Relaxed crystal structures

BaMg8Zn7Si16P32 (P-4), relaxed in LAK:
{"group": "P-4", "cell": {"a": 11.261, "c": 10.466}, "sites": [["Ba", "1a", 0, 0, 0], ["Zn", "1c", 0.5, 0.5, 0], ["Zn", "2g", 0, 0.5, -0.0005], ["Zn", "4h", 0.2501, 0.2494, 0.5], ["Si", "1b", 0, 0, 0.5], ["Si", "1d", 0.5, 0.5, 0.5], ["Si", "2g", 0, 0.5, 0.5052], ["Si", "4h", 0.2576, 0.2581, 0.0032], ["Mg", "4h", 0.2551, -0.0026, 0.2553], ["Mg", "4h", 0.2491, 0.4997, 0.2512], ["Si", "4h", 0.0024, 0.2569, 0.2535], ["Si", "4h", 0.5009, 0.2519, 0.2503], ["P", "4h", 0.1478, 0.1652, 0.1484], ["P", "4h", 0.6215, 0.1433, 0.1216], ["P", "4h", 0.1221, 0.6408, 0.1202], ["P", "4h", 0.6151, 0.6347, 0.1232], ["P", "4h", 0.3722, 0.3903, 0.6213], ["P", "4h", 0.8707, 0.3923, 0.6231], ["P", "4h", 0.3753, 0.8926, 0.6165], ["P", "4h", 0.8711, 0.8938, 0.6243]]}

Mg14Zn15Al2Si29P60 (I-4), relaxed in LAK:
{"group": "I-4", "cell": {"a": 12.411, "c": 31.548}, "sites": [["Al", "2a", 0, 0, 0], ["Al", "2d", 0, 0.5, 0.75], ["Mg", "4e", 0, 0, 0.3339], ["Mg", "8g", 0.4025, 0.8013, 0.0012], ["Mg", "8g", 0.3992, 0.8013, 0.3332], ["Mg", "8g", 0.3998, 0.8005, 0.6673], ["Zn", "2c", 0, 0.5, 0.25], ["Zn", "4f", 0, 0.5, 0.5836], ["Zn", "8g", 0.4003, 0.3, 0.2486], ["Zn", "8g", 0.4013, 0.2987, 0.5835], ["Zn", "8g", 0.4017, 0.2998, 0.917], ["Si", "2b", 0, 0, 0.5], ["Si", "4e", 0, 0, 0.1676], ["Si", "8g", 0.401, 0.7977, 0.166], ["Si", "8g", 0.4002, 0.7972, 0.5008], ["Si", "8g", 0.4, 0.8005, 0.8334], ["Si", "4f", 0, 0.5, 0.0833], ["Si", "8g", 0.399, 0.2998, 0.7504], ["Si", "8g", 0.3987, 0.3006, 0.0831], ["Si", "8g", 0.3984, 0.302, 0.4162], ["P", "8g", 0.1368, 0.0536, 0.2096], ["P", "8g", 0.1373, 0.0543, 0.5417], ["P", "8g", 0.1365, 0.0528, 0.8754], ["P", "8g", 0.5361, 0.8487, 0.2074], ["P", "8g", 0.5366, 0.8538, 0.5423], ["P", "8g", 0.5363, 0.8541, 0.8761], ["P", "8g", 0.9359, 0.6537, 0.2094], ["P", "8g", 0.9312, 0.6521, 0.5429], ["P", "8g", 0.936, 0.6546, 0.8764], ["P", "8g", 0.3358, 0.4548, 0.2089], ["P", "8g", 0.3433, 0.4556, 0.5413], ["P", "8g", 0.3374, 0.4531, 0.8775], ["P", "8g", 0.7362, 0.2528, 0.2091], ["P", "8g", 0.7364, 0.2544, 0.5428], ["P", "8g", 0.7362, 0.2526, 0.8764]]}

LiMg8Zn8Si16P31 (P1), relaxed in LAK:
{"group": "P1", "cell": {"a": 11.107, "b": 11.035, "c": 10.55, "alpha": 89.73, "beta": 90.77, "gamma": 89.48}, "sites": [["Li", "1a", 0.0422, 0.2108, 0.0348], ["Zn", "1a", 0.9761, 0.9639, 0.9741], ["Zn", "1a", 0.4988, -0.0025, -0.0007], ["Zn", "1a", 0.0049, 0.4923, 0.003], ["Zn", "1a", 0.5004, 0.4986, 0.0012], ["Zn", "1a", 0.2514, 0.2521, 0.5], ["Zn", "1a", 0.7454, 0.2524, 0.5065], ["Zn", "1a", 0.2473, 0.7553, 0.4909], ["Zn", "1a", 0.7483, 0.7488, 0.4996], ["Mg", "1a", 0.2144, 1.0497, 0.219], ["Mg", "1a", 0.7477, 0.0006, 0.2562], ["Mg", "1a", 0.2484, 0.4921, 0.2497], ["Mg", "1a", 0.7528, 0.4978, 0.248], ["Mg", "1a", 0.0043, 0.2522, 0.744], ["Mg", "1a", 0.5056, 0.253, 0.7459], ["Mg", "1a", 0.0014, 0.7443, 0.7541], ["Mg", "1a", 0.4986, 0.7498, 0.7501], ["Si", "1a", 0.0067, 0.2271, 0.2674], ["Si", "1a", 0.5006, 0.2519, 0.2499], ["Si", "1a", 0.0023, 0.7503, 0.2506], ["Si", "1a", 0.4931, 0.7549, 0.2487], ["Si", "1a", 0.2535, 0.0011, 0.7468], ["Si", "1a", 0.7493, -0.0031, 0.7472], ["Si", "1a", 0.2502, 0.501, 0.7495], ["Si", "1a", 0.7508, 0.5008, 0.7523], ["Si", "1a", -0.0028, -0.0033, 0.5016], ["Si", "1a", 0.4936, 0, 0.4957], ["Si", "1a", -0.0004, 0.5012, 0.5009], ["Si", "1a", 0.4992, 0.5027, 0.4984], ["Si", "1a", 0.262, 0.2331, 0.0002], ["Si", "1a", 0.7505, 0.2488, 0.0054], ["Si", "1a", 0.2511, 0.7503, 0.004], ["Si", "1a", 0.7458, 0.7459, 0.0014], ["P", "1a", 0.6213, 0.1393, 0.1228], ["P", "1a", 0.1222, 0.64, 0.1225], ["P", "1a", 0.6169, 0.6421, 0.1237], ["P", "1a", 0.3808, 0.3585, 0.118], ["P", "1a", 0.886, 0.3479, 0.1294], ["P", "1a", 0.3672, 0.8712, 0.1261], ["P", "1a", 0.8711, 0.8558, 0.1262], ["P", "1a", 0.1485, 0.3719, 0.8794], ["P", "1a", 0.6434, 0.3785, 0.8796], ["P", "1a", 0.1443, 0.8798, 0.8777], ["P", "1a", 0.641, 0.8777, 0.8776], ["P", "1a", 0.3713, 0.1203, 0.8651], ["P", "1a", 0.8607, 0.124, 0.8762], ["P", "1a", 0.3588, 0.623, 0.879], ["P", "1a", 0.8603, 0.6185, 0.8838], ["P", "1a", 0.3732, 0.3935, 0.6213], ["P", "1a", 0.8711, 0.3937, 0.6234], ["P", "1a", 0.3698, 0.8886, 0.6183], ["P", "1a", 0.8727, 0.8852, 0.6249], ["P", "1a", 0.1283, 0.108, 0.6197], ["P", "1a", 0.6253, 0.1073, 0.6197], ["P", "1a", 0.1288, 0.6128, 0.6193], ["P", "1a", 0.6276, 0.6107, 0.6226], ["P", "1a", 0.3839, 0.1302, 0.369], ["P", "1a", 0.8807, 0.1277, 0.3924], ["P", "1a", 0.3869, 0.6289, 0.3737], ["P", "1a", 0.8907, 0.6303, 0.3765], ["P", "1a", 0.1053, 0.3699, 0.3809], ["P", "1a", 0.6098, 0.3739, 0.378], ["P", "1a", 0.1106, 0.8842, 0.3654], ["P", "1a", 0.6052, 0.8717, 0.3781]]}

Mg15Zn16Al2Si31P64 (C2), relaxed in LAK:
{"group": "C2", "cell": {"a": 17.538, "b": 10.532, "c": 28.293, "beta": 97.13}, "sites": [["Al", "2a", 0, -0.0004, 0], ["Al", "2b", 0, -0.0004, 0.5], ["Mg", "2b", 0, 0.4998, 0.5], ["Si", "2a", 0, 0.5, 0], ["Mg", "4c", 0.3128, 0.0012, 0.0628], ["Mg", "4c", 0.6269, 0.0013, 0.1249], ["Mg", "4c", 0.9379, 0, 0.1879], ["Mg", "4c", 0.2499, -0.0013, 0.2493], ["Mg", "4c", 0.5634, 0.0014, 0.3119], ["Mg", "4c", 0.876, -0.0011, 0.3755], ["Mg", "4c", 0.1859, -0.0013, 0.4377], ["Si", "4c", 0.3132, 0.4963, 0.0618], ["Si", "4c", 0.6249, 0.5028, 0.1239], ["Si", "4c", 0.9387, 0.5004, 0.1865], ["Si", "4c", 0.2506, 0.5001, 0.2498], ["Si", "4c", 0.5628, 0.4999, 0.3125], ["Si", "4c", 0.8749, 0.499, 0.3744], ["Si", "4c", 0.1887, 0.5009, 0.4373], ["Zn", "4c", 0.6573, 0.2498, 0.031], ["Zn", "4c", 0.9698, 0.2487, 0.0944], ["Zn", "4c", 0.2821, 0.2501, 0.1572], ["Zn", "4c", 0.5944, 0.2518, 0.219], ["Zn", "4c", 0.9071, 0.25, 0.2816], ["Zn", "4c", 0.2195, 0.2493, 0.3442], ["Zn", "4c", 0.5298, 0.2478, 0.4064], ["Zn", "4c", 0.8446, 0.2525, 0.4704], ["Si", "4c", 0.6548, 0.7503, 0.032], ["Si", "4c", 0.9678, 0.7499, 0.0927], ["Si", "4c", 0.2824, 0.75, 0.1557], ["Si", "4c", 0.5947, 0.7501, 0.2187], ["Si", "4c", 0.9066, 0.7493, 0.281], ["Si", "4c", 0.2193, 0.75, 0.3438], ["Si", "4c", 0.5339, 0.7524, 0.4059], ["Si", "4c", 0.8434, 0.7475, 0.4672], ["P", "4c", 0.084, 0.6278, 0.9687], ["P", "4c", 0.4001, 0.6229, 0.0291], ["P", "4c", 0.7089, 0.6296, 0.0927], ["P", "4c", 0.0223, 0.6301, 0.1542], ["P", "4c", 0.3338, 0.6285, 0.2172], ["P", "4c", 0.6466, 0.6273, 0.2798], ["P", "4c", 0.9583, 0.6257, 0.3417], ["P", "4c", 0.2723, 0.6297, 0.4055], ["P", "4c", 0.5855, 0.6332, 0.4663], ["P", "4c", 0.895, 0.627, 0.5303], ["P", "4c", 0.2101, 0.623, 0.5938], ["P", "4c", 0.5202, 0.6286, 0.6559], ["P", "4c", 0.8327, 0.6289, 0.719], ["P", "4c", 0.1454, 0.6266, 0.7815], ["P", "4c", 0.4583, 0.6274, 0.8434], ["P", "4c", 0.7688, 0.6284, 0.9068], ["P", "4c", 0.0619, 0.3732, 0.0565], ["P", "4c", 0.3753, 0.3718, 0.1183], ["P", "4c", 0.6866, 0.3715, 0.1787], ["P", "4c", 0.0006, 0.3726, 0.2426], ["P", "4c", 0.3129, 0.3721, 0.3055], ["P", "4c", 0.6243, 0.3701, 0.3681], ["P", "4c", 0.9382, 0.3724, 0.4303], ["P", "4c", 0.2514, 0.3726, 0.493], ["P", "4c", 0.5645, 0.3659, 0.558], ["P", "4c", 0.8736, 0.3757, 0.6201], ["P", "4c", 0.1875, 0.3715, 0.6822], ["P", "4c", 0.4997, 0.3721, 0.7442], ["P", "4c", 0.8119, 0.3726, 0.8069], ["P", "4c", 0.1242, 0.3718, 0.8698], ["P", "4c", 0.4394, 0.3765, 0.9344], ["P", "4c", 0.7514, 0.3709, 0.9945]]}

Mg19Zn21Al4Si40P84 (C2), relaxed in LAK:
{"group": "C2", "cell": {"a": 17.53, "b": 10.552, "c": 38.803, "beta": 108.43}, "sites": [["Al", "4c", 0.0011, -0.0005, 0.1429], ["Al", "4c", 0.6676, 0.5001, 0.3808], ["Mg", "2a", 0, -0.0002, 0], ["Mg", "4c", 0.3312, -0.0001, 0.047], ["Mg", "4c", 0.6675, 0.0006, 0.0952], ["Mg", "4c", 0.3345, 0.0009, 0.1909], ["Mg", "4c", 0.6693, 0.0025, 0.2376], ["Mg", "4c", 0.002, -0.0005, 0.2866], ["Mg", "4c", 0.3315, -0.0019, 0.3329], ["Mg", "4c", 0.6678, -0.0001, 0.3812], ["Mg", "4c", 0.0028, -0.0003, 0.4287], ["Mg", "4c", 0.3328, -0.0003, 0.4753], ["Si", "2a", 0, 0.5013, 0], ["Si", "4c", 0.3348, 0.5025, 0.0483], ["Si", "4c", 0.6669, 0.496, 0.0955], ["Si", "4c", 0.0005, 0.4995, 0.1425], ["Si", "4c", 0.3347, 0.4958, 0.1897], ["Si", "4c", 0.6669, 0.5024, 0.2374], ["Si", "4c", 0.0011, 0.4999, 0.2848], ["Si", "4c", 0.3355, 0.5012, 0.3331], ["Si", "4c", -0.0007, 0.501, 0.4284], ["Si", "4c", 0.3339, 0.4991, 0.4766], ["Zn", "2b", 0, 0.2503, 0.5], ["Zn", "4c", 0.3308, 0.247, 0.5474], ["Zn", "4c", 0.6658, 0.2544, 0.5958], ["Zn", "4c", -0.002, 0.2547, 0.6413], ["Zn", "4c", 0.3331, 0.2467, 0.6895], ["Zn", "4c", 0.6643, 0.2503, 0.737], ["Zn", "4c", -0.0032, 0.25, 0.7843], ["Zn", "4c", 0.3313, 0.2484, 0.8334], ["Zn", "4c", 0.6663, 0.2478, 0.8805], ["Zn", "4c", 0, 0.25, 0.9289], ["Zn", "4c", 0.3327, 0.2501, 0.9762], ["Si", "2b", 0, 0.7498, 0.5], ["Si", "4c", 0.3354, 0.7523, 0.5476], ["Si", "4c", 0.6649, 0.7477, 0.594], ["Si", "4c", -0.0002, 0.7474, 0.6441], ["Si", "4c", 0.3293, 0.753, 0.6906], ["Si", "4c", 0.665, 0.75, 0.7384], ["Si", "4c", 0.0005, 0.7497, 0.7866], ["Si", "4c", 0.3335, 0.7498, 0.8329], ["Si", "4c", 0.6644, 0.7499, 0.8817], ["Si", "4c", -0.0018, 0.7493, 0.9281], ["Si", "4c", 0.3333, 0.7503, 0.9759], ["P", "4c", 0.0735, 0.629, 0.9754], ["P", "4c", 0.4064, 0.6285, 0.023], ["P", "4c", 0.7382, 0.6279, 0.0711], ["P", "4c", 0.0738, 0.6273, 0.1182], ["P", "4c", 0.4107, 0.623, 0.1647], ["P", "4c", 0.7402, 0.6292, 0.2131], ["P", "4c", 0.0734, 0.6279, 0.2594], ["P", "4c", 0.4078, 0.6309, 0.3084], ["P", "4c", 0.7423, 0.6341, 0.355], ["P", "4c", 0.0722, 0.6268, 0.4034], ["P", "4c", 0.4084, 0.6232, 0.4521], ["P", "4c", 0.7382, 0.6262, 0.4985], ["P", "4c", 0.0735, 0.63, 0.5477], ["P", "4c", 0.4075, 0.6338, 0.5943], ["P", "4c", 0.7375, 0.6267, 0.6425], ["P", "4c", 0.0738, 0.6224, 0.6911], ["P", "4c", 0.4048, 0.628, 0.7378], ["P", "4c", 0.7367, 0.6284, 0.7868], ["P", "4c", 0.073, 0.6269, 0.8338], ["P", "4c", 0.4094, 0.6228, 0.88], ["P", "4c", 0.7391, 0.629, 0.9282], ["P", "4c", 0.0814, 0.373, 0.0428], ["P", "4c", 0.4181, 0.3761, 0.0924], ["P", "4c", 0.7501, 0.3706, 0.1381], ["P", "4c", 0.0812, 0.3727, 0.1852], ["P", "4c", 0.4154, 0.372, 0.2326], ["P", "4c", 0.7454, 0.3687, 0.2787], ["P", "4c", 0.0824, 0.3735, 0.3272], ["P", "4c", 0.4168, 0.3734, 0.3751], ["P", "4c", 0.7506, 0.3654, 0.4246], ["P", "4c", 0.0806, 0.3761, 0.4718], ["P", "4c", 0.4138, 0.3691, 0.5192], ["P", "4c", 0.7479, 0.3726, 0.5664], ["P", "4c", 0.0828, 0.3734, 0.6145], ["P", "4c", 0.4165, 0.3657, 0.6638], ["P", "4c", 0.7463, 0.3765, 0.711], ["P", "4c", 0.0807, 0.3715, 0.7584], ["P", "4c", 0.4168, 0.376, 0.8076], ["P", "4c", 0.7488, 0.3699, 0.8535], ["P", "4c", 0.0808, 0.3733, 0.9011], ["P", "4c", 0.4143, 0.3713, 0.9479], ["P", "4c", 0.7457, 0.3718, 0.994]]}

Mg10Zn11Al2Si21P44 (C2), relaxed in LAK:
{"group": "C2", "cell": {"a": 17.534, "b": 10.547, "c": 39.203, "beta": 100.3}, "sites": [["Al", "4c", 0.9552, -0.0005, 0.1364], ["Al", "4c", 0.5463, 0.4999, 0.3634], ["Mg", "2a", 0, 0.0006, 0], ["Mg", "2b", 0, 0.5016, 0.5], ["Mg", "4c", 0.316, 0, 0.0449], ["Mg", "4c", 0.6369, 0.0012, 0.0908], ["Mg", "4c", 0.2735, 0.0011, 0.1822], ["Mg", "4c", 0.5934, 0.0028, 0.2267], ["Mg", "4c", 0.9105, -0.0005, 0.2735], ["Mg", "4c", 0.2256, -0.0021, 0.3177], ["Mg", "4c", 0.5463, -0.0001, 0.3639], ["Mg", "4c", 0.8664, -0.001, 0.4091], ["Mg", "4c", 0.1815, -0.0018, 0.4543], ["Si", "2a", 0, 0.5012, 0], ["Si", "2b", 0, -0.0008, 0.5], ["Si", "4c", 0.3191, 0.503, 0.0461], ["Si", "4c", 0.6361, 0.4963, 0.0911], ["Si", "4c", 0.9548, 0.4998, 0.136], ["Si", "4c", 0.2739, 0.496, 0.181], ["Si", "4c", 0.5911, 0.5026, 0.2266], ["Si", "4c", 0.9103, 0.4998, 0.2717], ["Si", "4c", 0.2293, 0.5011, 0.318], ["Si", "4c", 0.8629, 0.5007, 0.4089], ["Si", "4c", 0.1827, 0.4986, 0.4547], ["Zn", "4c", 0.6586, 0.2507, 0.0223], ["Zn", "4c", 0.977, 0.2501, 0.068], ["Zn", "4c", 0.2947, 0.2478, 0.1141], ["Zn", "4c", 0.6152, 0.2493, 0.1589], ["Zn", "4c", 0.934, 0.2489, 0.2056], ["Zn", "4c", 0.2518, 0.2509, 0.2512], ["Zn", "4c", 0.568, 0.247, 0.2964], ["Zn", "4c", 0.8878, 0.254, 0.3423], ["Zn", "4c", 0.2051, 0.2523, 0.3857], ["Zn", "4c", 0.5253, 0.248, 0.4321], ["Zn", "4c", 0.8416, 0.2491, 0.4773], ["Si", "4c", 0.659, 0.7506, 0.023], ["Si", "4c", 0.9786, 0.7496, 0.0687], ["Si", "4c", 0.2974, 0.7502, 0.1129], ["Si", "4c", 0.6129, 0.75, 0.1595], ["Si", "4c", 0.9312, 0.7498, 0.2037], ["Si", "4c", 0.2515, 0.75, 0.2497], ["Si", "4c", 0.5719, 0.7531, 0.2952], ["Si", "4c", 0.8866, 0.7472, 0.3397], ["Si", "4c", 0.206, 0.7478, 0.3875], ["Si", "4c", 0.5209, 0.7517, 0.4318], ["Si", "4c", 0.8408, 0.7492, 0.4771], ["P", "4c", 0.0812, 0.6288, 0.9764], ["P", "4c", 0.399, 0.6287, 0.022], ["P", "4c", 0.7152, 0.628, 0.0678], ["P", "4c", 0.0358, 0.6275, 0.1129], ["P", "4c", 0.3578, 0.6229, 0.157], ["P", "4c", 0.6721, 0.6295, 0.2034], ["P", "4c", 0.9906, 0.6282, 0.2476], ["P", "4c", 0.3093, 0.6307, 0.2944], ["P", "4c", 0.629, 0.6336, 0.3386], ["P", "4c", 0.9437, 0.6271, 0.3851], ["P", "4c", 0.2648, 0.623, 0.4314], ["P", "4c", 0.5801, 0.6277, 0.4764], ["P", "4c", 0.8977, 0.6256, 0.5218], ["P", "4c", 0.2179, 0.6289, 0.5682], ["P", "4c", 0.5365, 0.6333, 0.6127], ["P", "4c", 0.8515, 0.6268, 0.6587], ["P", "4c", 0.1723, 0.6223, 0.7052], ["P", "4c", 0.4886, 0.628, 0.7498], ["P", "4c", 0.805, 0.6288, 0.7966], ["P", "4c", 0.1263, 0.6272, 0.8413], ["P", "4c", 0.4479, 0.623, 0.8855], ["P", "4c", 0.7625, 0.6298, 0.9317], ["P", "4c", 0.0676, 0.3729, 0.0409], ["P", "4c", 0.3882, 0.3762, 0.0882], ["P", "4c", 0.7058, 0.371, 0.1318], ["P", "4c", 0.0218, 0.3727, 0.1768], ["P", "4c", 0.3411, 0.3722, 0.222], ["P", "4c", 0.6565, 0.3687, 0.266], ["P", "4c", 0.9781, 0.3735, 0.3123], ["P", "4c", 0.2969, 0.3727, 0.3581], ["P", "4c", 0.6157, 0.3659, 0.4053], ["P", "4c", 0.9305, 0.3752, 0.4502], ["P", "4c", 0.2495, 0.3708, 0.4955], ["P", "4c", 0.5665, 0.3696, 0.5409], ["P", "4c", 0.8858, 0.372, 0.5863], ["P", "4c", 0.2054, 0.3733, 0.6321], ["P", "4c", 0.5239, 0.3656, 0.6791], ["P", "4c", 0.8386, 0.3768, 0.7241], ["P", "4c", 0.1577, 0.3711, 0.7694], ["P", "4c", 0.4784, 0.3763, 0.8164], ["P", "4c", 0.796, 0.3703, 0.8602], ["P", "4c", 0.1126, 0.3736, 0.9055], ["P", "4c", 0.4313, 0.3717, 0.9503], ["P", "4c", 0.7475, 0.372, 0.9942]]}
